Relaxed point defects in BaYCuTe3 (Cmcm)

Each is one defect in a periodic cell, named by the atoms that it adds and removes. Nearby atoms may have rearranged, and its site needn't be the most stable one. Unless it was free, the lattice is the bulk crystal's, which may come from another functional.

One interstitial Cu atom (Ba8Cu9Te24Y8, charge +1), loosely relaxed in r2SCAN+rVV10:
49
Lattice="-6.6133 -7.3955 0 4.4089 0 11.3568 -11.0221 7.3955 0" pbc="T T T"
Y -6.623 -7.354 0.007
Y -8.841 0.03 0.027
Y -4.363 0.004 0.034
Y -13.227 0.169 0.085
Te -11.049 -2.034 0.731
Te -6.625 -1.981 0.677
Te -2.18 -2.028 0.703
Te -8.796 5.382 0.742
Ba -8.787 -3.748 2.826
Ba -4.437 -3.701 2.833
Te -6.585 -6.419 2.857
Cu -15.38 -0.508 2.922
Cu -11.087 -0.515 2.895
Cu -6.627 -0.522 2.868
Cu -2.207 -0.51 2.865
Te -13.228 1.039 2.928
Te -8.853 0.956 2.893
Te -4.417 0.996 2.867
Ba -11.003 3.679 2.888
Ba -6.646 3.625 2.952
Te -11.031 -2.09 5.018
Te -6.621 -2.075 5.014
Te -2.204 -2.057 5.012
Te -8.814 5.323 5.048
Y -8.833 -0.084 5.731
Y -13.215 -0.046 5.739
Y -4.419 -0.045 5.696
Y 0.015 -0.029 5.693
Te -2.201 2.013 6.301
Te -4.37 -5.401 6.352
Te -6.668 1.948 6.389
Te -10.999 1.966 6.411
Ba -6.548 -3.73 8.381
Ba -4.451 3.651 8.377
Ba -2.19 -3.666 8.493
Te -0.001 -0.969 8.55
Cu -2.204 0.534 8.451
Cu 2.243 0.511 8.536
Ba -8.837 3.735 8.52
Te -4.399 -0.994 8.557
Cu -10.99 0.478 8.587
Cu -6.623 0.474 8.591
Te -6.588 6.363 8.571
Te -8.808 -1.086 8.656
Te -2.197 2.062 10.649
Te -4.404 -5.33 10.678
Te -11.037 2.08 10.696
Te -6.587 2.09 10.688
Cu -8.828 -2.741 10.838
